Relaxed point defects in Hf3SiO8 (I-42m)

Each is one defect in a periodic cell, named by the atoms that it adds and removes. Nearby atoms may have rearranged, and its site needn't be the most stable one. Unless it was free, the lattice is the bulk crystal's, which may come from another functional.

One O vacancy (Hf24O63Si8, charge +2), loosely relaxed in r2SCAN:
95
Lattice="-9.8689 0 0 0 -9.8689 0 -4.9345 -4.9345 10.4049" pbc="T T T"
Hf -9.855 -9.853 0.019
Si -7.403 -7.403 0.045
O -3.486 -6.387 0.849
O -6.387 -3.483 0.85
O -1.448 -3.439 0.836
O -3.441 -1.449 0.836
O -6.397 -8.416 0.92
O -1.446 -8.357 0.862
O -8.417 -6.398 0.92
O -8.359 -1.444 0.862
O -0.986 -5.826 1.617
O -3.998 -3.997 1.633
O -5.828 -0.984 1.617
O -3.991 -8.929 1.674
O -5.892 -5.89 1.714
O -8.93 -3.99 1.673
O -0.931 -0.928 1.696
O -8.949 -8.948 1.817
Hf -7.342 -9.94 2.507
Hf -9.943 -7.341 2.505
Hf -2.478 -9.883 2.605
Hf -4.992 -7.457 2.619
Hf -7.457 -4.989 2.619
Hf -2.517 -4.954 2.575
Hf -9.887 -2.478 2.601
Hf -4.956 -2.515 2.574
O -3.442 -11.424 3.49
O -8.381 -11.322 3.534
O -11.322 -8.377 3.536
O -3.426 -6.499 3.498
O -11.427 -3.439 3.49
O -6.503 -3.422 3.498
O -6.586 -8.394 3.578
O -8.399 -6.581 3.579
O -5.93 -10.882 4.31
O -3.937 -8.872 4.307
O -10.888 -5.924 4.311
O -3.956 -3.953 4.304
O -8.876 -3.932 4.306
O -10.983 -10.977 4.351
O -5.94 -5.934 4.35
Hf -2.568 -2.562 5.141
Hf -7.39 -12.31 5.169
Si -4.931 -9.874 5.198
Hf -12.318 -7.387 5.169
Si -9.879 -4.925 5.199
Si -4.937 -4.932 5.224
Hf -7.295 -7.293 5.268
Si -10.337 -10.331 5.687
O -8.848 -10.85 6.041
O -10.861 -8.844 6.045
O -3.907 -10.867 6.073
O -5.903 -8.836 6.076
O -8.84 -5.896 6.076
O -3.904 -5.91 6.077
O -10.87 -3.901 6.074
O -5.915 -3.899 6.077
O -8.345 -8.339 6.749
O -11.242 -11.241 6.816
O -6.459 -11.361 6.853
O -3.385 -8.312 6.879
O -11.366 -6.455 6.853
O -6.413 -6.407 6.891
O -8.318 -3.379 6.878
O -3.361 -3.357 6.92
Hf -4.952 -12.313 7.801
Hf -7.395 -9.833 7.781
Hf -9.838 -7.39 7.783
Hf -4.907 -7.374 7.819
Hf -12.32 -4.947 7.802
Hf -7.378 -4.9 7.821
Hf -9.803 -12.405 7.894
Hf -12.407 -9.796 7.89
O -5.857 -13.84 8.734
O -8.933 -10.791 8.696
O -10.792 -8.931 8.698
O -5.86 -8.907 8.704
O -13.842 -5.856 8.735
O -8.908 -5.859 8.704
O -10.808 -13.879 8.754
O -13.877 -10.806 8.753
O -8.404 -13.311 9.507
O -11.347 -11.347 9.543
O -6.41 -11.305 9.496
O -13.312 -8.403 9.507
O -8.382 -8.382 9.462
O -11.305 -6.409 9.496
O -6.37 -6.37 9.509
O -13.345 -13.346 9.605
Si -7.397 -12.301 10.388
Hf -9.884 -9.883 10.397
Hf -4.964 -9.829 10.394
Si -12.302 -7.396 10.389
Si -7.384 -7.383 10.361
Hf -9.828 -4.963 10.395

One O vacancy (Hf24O63Si8, charge -2), loosely relaxed in r2SCAN:
95
Lattice="-9.8689 0 0 0 -9.8689 0 -4.9345 -4.9345 10.4049" pbc="T T T"
Hf -9.863 -9.861 0.01
Hf -4.938 -9.842 0.006
Si -2.465 -7.398 0
Hf -9.847 -4.936 0.005
Si -7.402 -2.463 0
Si -2.46 -2.454 0
O -6.375 -8.374 0.855
O -1.471 -8.412 0.866
O -8.384 -6.379 0.856
O -3.45 -6.376 0.867
O -6.379 -3.445 0.868
O -1.447 -3.448 0.869
O -8.422 -1.474 0.864
O -3.456 -1.444 0.87
O -5.863 -5.858 1.65
O -0.945 -0.938 1.646
O -4.004 -8.917 1.689
O -0.936 -5.856 1.678
O -8.922 -4.005 1.691
O -3.988 -3.983 1.691
O -5.86 -0.927 1.682
O -8.944 -8.947 1.783
Hf -2.465 -9.872 2.589
Hf -4.95 -7.381 2.62
Hf -7.384 -4.947 2.627
Hf -2.46 -4.936 2.616
Hf -9.877 -2.462 2.583
Hf -4.94 -2.453 2.617
Hf -7.398 -9.892 2.677
Hf -9.892 -7.395 2.664
O -8.338 -11.474 3.507
O -3.388 -11.397 3.516
O -11.472 -8.33 3.505
O -6.468 -8.329 3.503
O -8.333 -6.471 3.504
O -3.402 -6.458 3.519
O -11.396 -3.388 3.516
O -6.461 -3.397 3.52
O -5.921 -5.913 4.246
O -5.882 -10.906 4.32
O -10.848 -10.84 4.297
O -3.956 -8.855 4.34
O -10.909 -5.885 4.321
O -8.853 -3.963 4.341
O -3.923 -3.921 4.34
Si -9.743 -9.743 5.11
Hf -7.578 -7.584 5.139
Hf -12.305 -12.303 5.198
Hf -7.428 -12.323 5.206
Si -4.927 -9.876 5.215
Hf -12.329 -7.424 5.207
Si -9.879 -4.929 5.215
Si -4.951 -4.947 5.169
O -8.938 -10.945 6.093
O -3.906 -10.871 6.068
O -10.942 -8.925 6.09
O -5.905 -8.914 6.136
O -3.972 -5.953 6.064
O -8.923 -5.912 6.137
O -5.953 -3.964 6.066
O -10.872 -3.903 6.065
O -6.529 -6.521 6.846
O -11.434 -11.429 6.906
O -6.452 -11.425 6.872
O -8.408 -8.407 6.91
O -3.407 -8.323 6.898
O -11.43 -6.447 6.874
O -8.327 -3.408 6.896
O -3.412 -3.411 6.891
Hf -9.855 -12.305 7.779
Hf -4.933 -12.346 7.81
Hf -12.311 -9.853 7.784
Hf -7.375 -9.88 7.778
Hf -9.883 -7.371 7.774
Hf -4.978 -7.4 7.757
Hf -7.404 -4.973 7.764
Hf -12.349 -4.928 7.815
O -10.808 -13.857 8.709
O -5.875 -13.881 8.714
O -13.862 -10.809 8.709
O -8.913 -10.793 8.725
O -10.796 -8.908 8.725
O -5.868 -8.932 8.735
O -13.884 -5.876 8.715
O -8.936 -5.868 8.736
O -8.418 -13.321 9.544
O -11.321 -11.312 9.518
O -6.382 -11.35 9.526
O -13.322 -8.421 9.544
O -11.355 -6.376 9.529
O -6.399 -6.394 9.512
O -13.337 -13.339 9.564
O -8.397 -8.393 9.55
Si -12.316 -12.312 10.4
Hf -9.849 -9.844 10.399

One O vacancy (Hf24O63Si8, charge -4, atomic moments summing to 1.5 μB), loosely relaxed in r2SCAN:
95
Lattice="-9.8689 0 0 0 -9.8689 0 -4.9345 -4.9345 10.4049" pbc="T T T"
Si -2.531 -7.466 0.022
Hf -5.004 -4.991 0.026
Hf -0.086 -4.985 0.044
Si -7.479 -2.517 0.021
Hf -4.995 -0.073 0.043
Si -7.484 -7.472 0.093
Hf -9.76 -9.746 0.2
O -1.634 -3.681 0.78
O -3.695 -1.625 0.777
O -6.305 -8.375 0.867
O -3.568 -6.483 0.855
O -8.387 -6.293 0.87
O -6.494 -3.551 0.854
O -1.562 -8.454 0.952
O -8.468 -1.549 0.951
O -1.246 -1.229 1.421
O -3.97 -9.024 1.732
O -5.904 -5.891 1.724
O -0.948 -5.945 1.688
O -9.037 -3.958 1.73
O -4.046 -4.04 1.737
O -5.952 -0.939 1.689
Hf -7.625 -9.694 2.386
Hf -9.696 -7.616 2.39
Hf -2.26 -9.768 2.6
Hf -4.892 -7.428 2.592
Hf -7.45 -4.881 2.588
Hf -2.374 -4.874 2.608
Hf -4.882 -2.367 2.606
Hf -9.782 -2.24 2.593
O -3.301 -11.331 3.483
O -6.419 -8.339 3.515
O -8.323 -6.427 3.515
O -3.385 -6.41 3.501
O -6.4 -3.4 3.502
O -11.322 -3.304 3.485
O -8.216 -11.343 3.575
O -11.333 -8.22 3.579
O -10.783 -10.787 4.281
O -8.811 -8.822 4.253
O -3.884 -8.78 4.349
O -5.873 -5.908 4.349
O -3.849 -3.867 4.349
O -5.727 -10.982 4.41
O -10.969 -5.737 4.411
O -8.758 -3.911 4.352
Hf -7.346 -7.361 5.125
Hf -12.276 -12.286 5.177
Hf -7.311 -12.298 5.183
Si -9.782 -9.792 5.178
Si -4.851 -9.829 5.198
Hf -12.281 -7.316 5.188
Si -9.816 -4.865 5.202
Si -4.87 -4.887 5.185
O -8.779 -10.783 6.059
O -3.776 -10.757 6.077
O -5.884 -8.853 6.058
O -10.768 -8.787 6.06
O -8.847 -5.905 6.064
O -3.858 -5.853 6.081
O -5.843 -3.878 6.077
O -10.741 -3.782 6.073
O -6.413 -6.426 6.815
O -6.415 -11.381 6.909
O -11.336 -11.342 6.872
O -8.289 -8.307 6.865
O -3.371 -8.284 6.941
O -11.371 -6.421 6.913
O -8.274 -3.382 6.939
O -3.352 -3.363 6.868
Hf -9.908 -12.429 7.809
Hf -4.955 -12.432 7.84
Hf -12.418 -9.92 7.819
Hf -7.474 -9.915 7.798
Hf -9.892 -7.479 7.789
Hf -5.002 -7.444 7.848
Hf -12.428 -4.97 7.847
Hf -7.432 -5.018 7.846
O -10.838 -13.936 8.719
O -8.988 -10.868 8.715
O -13.946 -10.833 8.719
O -10.871 -8.972 8.717
O -5.91 -9.021 8.691
O -9.026 -5.902 8.69
O -5.916 -13.906 8.76
O -13.917 -5.912 8.759
O -6.575 -6.565 9.342
O -13.314 -13.307 9.409
O -8.493 -8.485 9.491
O -8.444 -13.421 9.559
O -11.399 -11.379 9.564
O -6.472 -11.402 9.558
O -13.436 -8.43 9.56
O -11.425 -6.447 9.56
Si -7.469 -7.458 10.394

One O vacancy (Hf24O63Si8, charge -3, atomic moments summing to 0.8 μB), loosely relaxed in r2SCAN:
95
Lattice="-9.8689 0 0 0 -9.8689 0 -4.9345 -4.9345 10.4049" pbc="T T T"
Si -7.408 -7.429 0.012
Si -2.506 -7.446 0.016
Hf -0.046 -4.973 0.046
Hf -4.938 -4.933 0.029
Si -7.446 -2.473 0.025
Si -2.477 -2.476 0.049
Hf -4.97 -0.049 0.043
Hf -9.847 -9.805 0.149
O -1.594 -3.703 0.782
O -3.706 -1.601 0.784
O -1.545 -8.478 0.926
O -6.366 -8.405 0.86
O -8.371 -6.372 0.857
O -3.504 -6.441 0.869
O -6.436 -3.482 0.867
O -8.439 -1.43 0.914
O -1.309 -1.308 1.365
O -3.97 -8.984 1.717
O -0.894 -5.953 1.686
O -5.889 -5.885 1.696
O -4.014 -4.03 1.742
O -8.974 -3.931 1.704
O -5.944 -0.916 1.703
Hf -9.715 -7.682 2.382
Hf -7.584 -9.746 2.505
Hf -2.287 -9.794 2.6
Hf -4.903 -7.423 2.597
Hf -7.444 -4.92 2.607
Hf -2.352 -4.922 2.597
Hf -4.906 -2.384 2.601
Hf -9.813 -2.275 2.592
O -3.325 -11.347 3.488
O -6.431 -8.346 3.522
O -8.341 -6.459 3.51
O -3.409 -6.419 3.509
O -6.412 -3.425 3.515
O -11.337 -3.322 3.479
O -8.24 -11.394 3.571
O -11.359 -8.244 3.571
O -10.808 -10.818 4.277
O -8.819 -8.871 4.258
O -5.905 -5.911 4.343
O -8.783 -3.936 4.349
O -5.772 -10.977 4.406
O -3.907 -8.798 4.35
O -11 -5.749 4.41
O -3.874 -3.874 4.373
Hf -7.375 -7.366 5.135
Hf -12.307 -12.31 5.177
Hf -7.324 -12.326 5.193
Si -9.814 -9.827 5.187
Si -4.872 -9.846 5.204
Hf -12.297 -7.329 5.181
Si -9.848 -4.879 5.203
Si -4.892 -4.9 5.195
O -8.811 -10.822 6.063
O -3.812 -10.785 6.087
O -5.911 -8.867 6.061
O -10.8 -8.815 6.059
O -8.875 -5.926 6.058
O -3.894 -5.884 6.088
O -5.875 -3.903 6.095
O -10.769 -3.799 6.08
O -6.44 -6.441 6.817
O -6.428 -11.389 6.915
O -11.347 -11.345 6.86
O -8.312 -8.32 6.85
O -3.379 -8.294 6.925
O -11.381 -6.433 6.912
O -8.283 -3.394 6.924
O -3.364 -3.366 6.899
Hf -9.885 -12.387 7.801
Hf -4.952 -12.393 7.841
Hf -12.381 -9.891 7.804
Hf -7.438 -9.875 7.798
Hf -9.87 -7.442 7.79
Hf -4.984 -7.418 7.83
Hf -12.396 -4.958 7.848
Hf -7.411 -4.997 7.838
O -10.821 -13.897 8.717
O -13.886 -10.837 8.733
O -8.944 -10.838 8.722
O -5.864 -9.008 8.69
O -10.841 -8.944 8.722
O -9.005 -5.872 8.686
O -5.896 -13.89 8.77
O -13.908 -5.895 8.75
O -6.535 -6.516 9.362
O -13.299 -13.359 9.479
O -11.338 -11.359 9.523
O -8.441 -8.446 9.507
O -8.43 -13.386 9.556
O -6.41 -11.407 9.562
O -13.394 -8.401 9.571
O -11.406 -6.392 9.557

One O vacancy (Hf24O63Si8, charge -1, atomic moments summing to 0.7 μB), loosely relaxed in r2SCAN:
95
Lattice="-9.8689 0 0 0 -9.8689 0 -4.9345 -4.9345 10.4049" pbc="T T T"
Hf -9.861 -9.857 0.005
Hf -4.918 -9.848 -0.001
Si -7.385 -7.381 0.003
Hf -9.852 -4.914 0
O -6.381 -8.386 0.866
O -1.447 -8.384 0.871
O -8.394 -6.382 0.866
O -3.453 -6.374 0.865
O -6.374 -3.445 0.865
O -1.443 -3.44 0.869
O -8.393 -1.449 0.871
O -3.45 -1.443 0.869
O -3.993 -8.918 1.689
O -5.869 -5.863 1.666
O -0.941 -5.843 1.675
O -8.921 -3.992 1.691
O -3.99 -3.987 1.683
O -5.849 -0.934 1.676
O -0.937 -0.929 1.659
O -8.94 -8.939 1.758
Hf -7.393 -9.904 2.62
Hf -2.47 -9.886 2.601
Hf -9.907 -7.389 2.613
Hf -4.963 -7.402 2.619
Hf -7.405 -4.96 2.624
Hf -2.48 -4.943 2.616
Hf -9.89 -2.464 2.594
Hf -4.947 -2.475 2.612
O -8.347 -11.441 3.515
O -3.409 -11.406 3.519
O -6.492 -8.351 3.503
O -11.441 -8.342 3.514
O -8.356 -6.493 3.504
O -3.412 -6.475 3.516
O -11.405 -3.406 3.519
O -6.476 -3.408 3.516
O -10.869 -10.864 4.311
O -5.929 -10.896 4.324
O -3.963 -8.867 4.339
O -10.9 -5.925 4.325
O -5.943 -5.937 4.276
O -8.864 -3.966 4.34
O -3.939 -3.941 4.333
Si -9.768 -9.766 5.102
Hf -12.323 -12.319 5.2
Si -4.946 -9.884 5.212
Hf -7.499 -7.5 5.177
Hf -2.478 -7.426 5.209
Si -4.958 -4.956 5.181
Si -9.886 -4.944 5.213
Hf -7.427 -2.474 5.209
O -8.886 -10.908 6.068
O -3.931 -10.885 6.07
O -10.906 -8.879 6.068
O -5.932 -8.913 6.12
O -3.97 -5.962 6.067
O -8.919 -5.935 6.12
O -5.961 -3.964 6.067
O -10.884 -3.925 6.068
O -11.422 -11.418 6.895
O -6.462 -11.423 6.881
O -8.384 -8.384 6.896
O -3.412 -8.339 6.891
O -11.427 -6.457 6.881
O -6.508 -6.502 6.868
O -8.34 -3.413 6.89
O -3.413 -3.413 6.889
Hf -9.859 -12.31 7.783
Hf -4.926 -12.33 7.806
Hf -12.314 -9.857 7.788
Hf -7.38 -9.872 7.788
Hf -9.873 -7.378 7.782
Hf -4.955 -7.39 7.778
Hf -7.392 -4.952 7.785
Hf -12.334 -4.924 7.812
O -10.799 -13.851 8.716
O -5.866 -13.864 8.719
O -13.856 -10.798 8.717
O -8.919 -10.796 8.72
O -10.798 -8.914 8.72
O -5.867 -8.922 8.731
O -13.869 -5.866 8.72
O -8.927 -5.867 8.73
O -8.397 -13.327 9.542
O -11.323 -11.314 9.528
O -6.384 -11.327 9.525
O -13.326 -8.398 9.543
O -8.394 -8.394 9.543
O -11.335 -6.376 9.527
O -6.392 -6.384 9.517
O -13.333 -13.334 9.56
Si -7.392 -12.321 10.404
Hf -9.856 -9.851 10.401
Si -12.325 -7.388 10.403
Si -7.39 -7.385 10.4

One O vacancy (Hf24O63Si8, charge +1, atomic moments summing to 0.6 μB), loosely relaxed in r2SCAN:
95
Lattice="-9.8689 0 0 0 -9.8689 0 -4.9345 -4.9345 10.4049" pbc="T T T"
Si -7.525 -7.526 0.008
Hf -5.022 -5.023 0.003
O -6.609 -8.585 0.898
O -1.497 -8.491 0.857
O -8.586 -6.612 0.898
O -3.567 -6.508 0.865
O -6.504 -3.566 0.865
O -1.555 -3.544 0.865
O -3.546 -1.559 0.864
O -8.492 -1.5 0.857
O -4.054 -8.971 1.696
O -5.946 -5.947 1.671
O -1.01 -5.901 1.678
O -8.968 -4.056 1.696
O -4.058 -4.06 1.689
O -5.901 -1.009 1.677
O -0.928 -0.927 1.68
Hf -7.272 -9.792 2.649
Hf -2.417 -9.775 2.604
Hf -9.791 -7.274 2.646
Hf -4.815 -7.325 2.623
Hf -7.322 -4.817 2.625
Hf -2.427 -4.821 2.604
Hf -9.775 -2.418 2.6
Hf -4.821 -2.428 2.601
O -8.27 -11.334 3.504
O -3.337 -11.328 3.524
O -11.332 -8.268 3.504
O -6.378 -8.25 3.531
O -8.251 -6.38 3.532
O -3.312 -6.386 3.531
O -11.325 -3.336 3.525
O -6.385 -3.312 3.531
O -8.797 -8.799 4.23
O -10.801 -10.797 4.327
O -5.891 -10.744 4.318
O -3.838 -8.786 4.315
O -10.746 -5.889 4.318
O -5.845 -5.842 4.328
O -8.784 -3.84 4.315
O -3.843 -3.846 4.313
Hf -12.267 -12.265 5.21
Hf -7.339 -12.257 5.21
Si -9.785 -9.785 5.161
Si -4.851 -9.778 5.191
Hf -12.26 -7.341 5.21
Hf -7.31 -7.312 5.207
Si -9.777 -4.851 5.191
Si -4.846 -4.846 5.2
O -8.755 -10.75 6.039
O -10.748 -8.751 6.037
O -3.851 -10.783 6.061
O -5.82 -8.747 6.062
O -8.75 -5.823 6.063
O -3.818 -5.834 6.057
O -10.78 -3.847 6.06
O -5.831 -3.815 6.056
O -11.342 -11.341 6.879
O -6.412 -11.329 6.869
O -8.281 -8.283 6.884
O -3.335 -8.3 6.902
O -11.331 -6.411 6.869
O -6.4 -6.397 6.87
O -8.298 -3.337 6.901
O -3.347 -3.348 6.925
Hf -9.936 -12.442 7.816
Hf -5 -12.424 7.799
Hf -12.443 -9.938 7.82
Hf -7.512 -9.926 7.81
Hf -9.925 -7.513 7.807
Hf -4.99 -7.521 7.782
Hf -12.426 -5 7.802
Hf -7.521 -4.99 7.786
O -10.886 -13.933 8.748
O -5.959 -13.941 8.69
O -13.934 -10.889 8.749
O -9.02 -10.885 8.722
O -10.882 -9.021 8.721
O -5.948 -9.005 8.721
O -13.941 -5.963 8.692
O -9.005 -5.952 8.721
O -8.466 -13.438 9.534
O -6.482 -11.408 9.531
O -13.433 -8.47 9.535
O -8.487 -8.492 9.513
O -11.408 -6.481 9.531
O -6.48 -6.479 9.529
O -13.467 -13.471 9.556
O -11.446 -11.444 9.577
Hf -5.062 -5.062 10.316
Si -7.465 -12.42 10.402
Hf -5.021 -9.934 10.402
Si -12.418 -7.466 10.402
Si -7.488 -7.49 10.387
Hf -9.933 -5.021 10.401

One O vacancy (Hf24O63Si8), loosely relaxed in r2SCAN:
95
Lattice="-9.8689 0 0 0 -9.8689 0 -4.9345 -4.9345 10.4049" pbc="T T T"
Hf -9.868 -9.861 0.005
Si -7.399 -7.398 0.019
Hf -4.941 -4.942 0.005
O -6.402 -8.416 0.887
O -1.442 -8.376 0.873
O -8.415 -6.401 0.888
O -3.479 -6.401 0.866
O -6.4 -3.476 0.865
O -1.458 -3.454 0.863
O -3.458 -1.459 0.863
O -8.384 -1.443 0.87
O -8.945 -8.943 1.747
O -3.995 -8.932 1.685
O -5.884 -5.881 1.703
O -0.958 -5.845 1.667
O -8.934 -3.993 1.683
O -4.002 -3.999 1.674
O -5.85 -0.954 1.665
O -0.937 -0.934 1.668
Hf -7.384 -9.907 2.573
Hf -2.467 -9.89 2.606
Hf -9.912 -7.38 2.568
Hf -4.96 -7.428 2.618
Hf -7.431 -4.959 2.619
Hf -2.492 -4.939 2.609
Hf -9.89 -2.466 2.602
Hf -4.943 -2.49 2.608
O -8.347 -11.404 3.515
O -3.417 -11.406 3.52
O -6.525 -8.361 3.539
O -11.408 -8.341 3.515
O -8.367 -6.523 3.539
O -3.421 -6.478 3.516
O -11.408 -3.411 3.52
O -6.481 -3.419 3.515
O -10.883 -10.871 4.324
O -5.945 -10.879 4.32
O -3.957 -8.863 4.322
O -10.885 -5.939 4.322
O -5.953 -5.946 4.345
O -8.867 -3.952 4.323
O -3.942 -3.941 4.321
Si -9.779 -9.773 5.095
Hf -12.324 -12.319 5.197
Hf -7.416 -12.326 5.207
Si -4.947 -9.874 5.199
Hf -12.333 -7.411 5.208
Hf -7.386 -7.383 5.229
Si -9.878 -4.943 5.2
Si -4.939 -4.935 5.208
O -8.851 -10.87 6.06
O -3.934 -10.868 6.068
O -5.944 -8.867 6.072
O -10.87 -8.841 6.062
O -8.871 -5.941 6.073
O -3.939 -5.941 6.078
O -10.871 -3.929 6.069
O -5.943 -3.933 6.078
O -11.412 -11.409 6.891
O -6.455 -11.398 6.878
O -8.34 -8.338 6.866
O -3.408 -8.338 6.882
O -11.401 -6.452 6.88
O -6.465 -6.459 6.891
O -8.341 -3.406 6.88
O -3.405 -3.402 6.886
Hf -9.869 -12.328 7.789
Hf -4.931 -12.327 7.803
Hf -12.333 -9.868 7.79
Hf -7.409 -9.873 7.79
Hf -9.875 -7.411 7.789
Hf -4.929 -7.393 7.81
Hf -12.332 -4.926 7.804
Hf -7.398 -4.924 7.816
O -10.8 -13.858 8.725
O -5.862 -13.858 8.726
O -13.859 -10.799 8.726
O -8.936 -10.809 8.72
O -10.811 -8.935 8.721
O -5.875 -8.926 8.715
O -13.861 -5.861 8.728
O -8.93 -5.877 8.712
O -8.383 -13.352 9.535
O -11.333 -11.332 9.55
O -6.402 -11.322 9.524
O -13.352 -8.385 9.534
O -8.406 -8.406 9.526
O -11.326 -6.398 9.524
O -6.391 -6.39 9.525
O -13.338 -13.339 9.56
Si -7.398 -12.327 10.402
Hf -4.944 -9.852 10.397
Si -12.329 -7.397 10.401
Si -7.399 -7.397 10.39
Hf -9.846 -4.941 10.395

One O vacancy (Hf24O63Si8, charge +2), relaxed in HSE06:
95
Lattice="-9.8689 0 0 0 -9.8689 0 -4.9345 -4.9345 10.4049" pbc="T T T"
Hf -9.854 -9.852 0.019
Si -7.403 -7.402 0.047
O -3.484 -6.387 0.847
O -6.388 -3.482 0.848
O -1.446 -3.436 0.834
O -3.438 -1.447 0.834
O -6.398 -8.416 0.92
O -1.446 -8.354 0.859
O -8.418 -6.398 0.919
O -8.357 -1.444 0.858
O -0.987 -5.824 1.616
O -3.998 -3.997 1.635
O -5.827 -0.985 1.616
O -3.99 -8.93 1.672
O -5.891 -5.889 1.715
O -8.93 -3.99 1.671
O -0.931 -0.928 1.699
O -8.949 -8.948 1.816
Hf -7.342 -9.942 2.5
Hf -9.944 -7.341 2.498
Hf -2.48 -9.883 2.608
Hf -4.992 -7.461 2.618
Hf -7.461 -4.99 2.619
Hf -2.52 -4.959 2.574
Hf -9.886 -2.479 2.606
Hf -4.961 -2.519 2.572
O -3.447 -11.427 3.486
O -8.379 -11.321 3.526
O -11.322 -8.375 3.528
O -3.427 -6.503 3.495
O -11.431 -3.443 3.487
O -6.506 -3.424 3.495
O -6.588 -8.393 3.576
O -8.397 -6.585 3.577
O -5.932 -10.883 4.311
O -3.941 -8.876 4.306
O -10.89 -5.926 4.312
O -3.956 -3.952 4.306
O -8.88 -3.936 4.306
O -10.987 -10.981 4.363
O -5.939 -5.934 4.353
Hf -2.565 -2.559 5.14
Hf -7.396 -12.309 5.167
Si -4.934 -9.876 5.198
Hf -12.315 -7.392 5.168
Si -9.88 -4.929 5.198
Si -4.936 -4.931 5.225
Hf -7.294 -7.29 5.273
Si -10.343 -10.339 5.7
O -8.851 -10.853 6.041
O -10.862 -8.849 6.044
O -3.911 -10.867 6.073
O -5.901 -8.835 6.076
O -8.84 -5.895 6.076
O -3.904 -5.909 6.076
O -10.871 -3.906 6.074
O -5.914 -3.899 6.075
O -11.241 -11.238 6.832
O -8.341 -8.335 6.756
O -6.464 -11.363 6.855
O -3.387 -8.313 6.881
O -11.367 -6.46 6.856
O -6.41 -6.405 6.892
O -8.318 -3.381 6.881
O -3.361 -3.357 6.922
Hf -4.953 -12.31 7.798
Hf -7.396 -9.83 7.779
Hf -9.836 -7.39 7.78
Hf -4.905 -7.371 7.818
Hf -12.316 -4.948 7.8
Hf -7.376 -4.898 7.817
Hf -9.797 -12.403 7.896
Hf -12.406 -9.791 7.894
O -5.855 -13.838 8.734
O -8.93 -10.789 8.7
O -10.791 -8.929 8.701
O -5.859 -8.904 8.702
O -13.84 -5.854 8.735
O -8.905 -5.857 8.703
O -10.807 -13.877 8.755
O -13.877 -10.805 8.754
O -8.403 -13.309 9.505
O -11.347 -11.347 9.547
O -6.409 -11.303 9.495
O -13.309 -8.402 9.506
O -8.38 -8.379 9.463
O -11.304 -6.409 9.495
O -6.369 -6.368 9.51
O -13.343 -13.344 9.607
Si -7.396 -12.299 10.385
Hf -9.881 -9.88 10.399
Hf -4.966 -9.827 10.393
Si -12.3 -7.395 10.386
Si -7.382 -7.381 10.361
Hf -9.828 -4.964 10.394

One O vacancy (Hf24O63Si8, charge +1, atomic moments summing to 0.5 μB), relaxed in HSE06:
95
Lattice="-9.8689 0 0 0 -9.8689 0 -4.9345 -4.9345 10.4049" pbc="T T T"
Hf -9.849 -9.847 0.014
Si -7.397 -7.396 0.041
Hf -4.947 -4.945 -0.001
O -6.397 -8.414 0.91
O -1.429 -8.347 0.872
O -8.417 -6.397 0.91
O -3.483 -6.395 0.851
O -6.394 -3.479 0.851
O -1.444 -3.432 0.85
O -8.35 -1.429 0.872
O -3.436 -1.444 0.85
O -0.974 -5.819 1.637
O -5.821 -0.971 1.637
O -3.987 -8.929 1.678
O -5.887 -5.884 1.721
O -8.929 -3.987 1.678
O -3.996 -3.996 1.653
O -0.927 -0.924 1.686
O -8.94 -8.938 1.794
Hf -7.349 -9.935 2.523
Hf -9.937 -7.347 2.521
Hf -2.478 -9.896 2.606
Hf -4.978 -7.451 2.619
Hf -7.452 -4.977 2.622
Hf -2.509 -4.945 2.602
Hf -9.898 -2.477 2.603
Hf -4.948 -2.508 2.598
O -3.431 -11.418 3.51
O -8.386 -11.339 3.539
O -11.341 -8.381 3.539
O -3.42 -6.501 3.504
O -11.421 -3.426 3.51
O -6.504 -3.416 3.503
O -6.564 -8.382 3.564
O -8.386 -6.562 3.565
O -10.946 -10.938 4.339
O -5.951 -10.88 4.311
O -3.955 -8.873 4.314
O -10.886 -5.944 4.311
O -8.876 -3.952 4.314
O -3.951 -3.949 4.316
O -5.946 -5.94 4.36
Si -9.959 -9.955 5.227
Si -4.953 -9.876 5.196
Hf -2.468 -7.409 5.193
Si -9.881 -4.948 5.196
Si -4.934 -4.93 5.224
Hf -7.414 -2.464 5.193
Hf -2.497 -2.492 5.203
Hf -7.318 -7.314 5.269
O -8.894 -10.901 6.072
O -3.95 -10.88 6.067
O -10.903 -8.887 6.072
O -5.929 -8.849 6.072
O -8.855 -5.926 6.072
O -3.928 -5.94 6.073
O -10.883 -3.944 6.067
O -5.943 -3.921 6.073
O -8.362 -8.359 6.784
O -11.408 -11.402 6.886
O -6.474 -11.381 6.867
O -3.4 -8.339 6.877
O -11.386 -6.469 6.867
O -6.438 -6.433 6.91
O -8.342 -3.397 6.878
O -3.416 -3.412 6.898
Hf -9.868 -12.33 7.8
Hf -4.938 -12.306 7.801
Hf -12.334 -9.863 7.803
Hf -7.404 -9.852 7.794
Hf -9.857 -7.4 7.791
Hf -4.895 -7.384 7.826
Hf -12.31 -4.933 7.803
Hf -7.388 -4.892 7.828
O -10.794 -13.855 8.734
O -5.849 -13.838 8.733
O -13.858 -10.793 8.734
O -8.933 -10.8 8.712
O -10.801 -8.931 8.712
O -5.872 -8.911 8.71
O -8.913 -5.871 8.71
O -13.841 -5.848 8.734
O -8.367 -13.349 9.527
O -6.403 -11.305 9.509
O -13.348 -8.368 9.527
O -8.384 -8.385 9.492
O -11.308 -6.4 9.509
O -6.37 -6.367 9.526
O -13.333 -13.334 9.591
O -11.334 -11.331 9.568
Si -7.393 -12.309 10.391
Hf -4.944 -9.826 10.386
Si -12.311 -7.391 10.391
Si -7.382 -7.38 10.374
Hf -9.828 -4.942 10.385
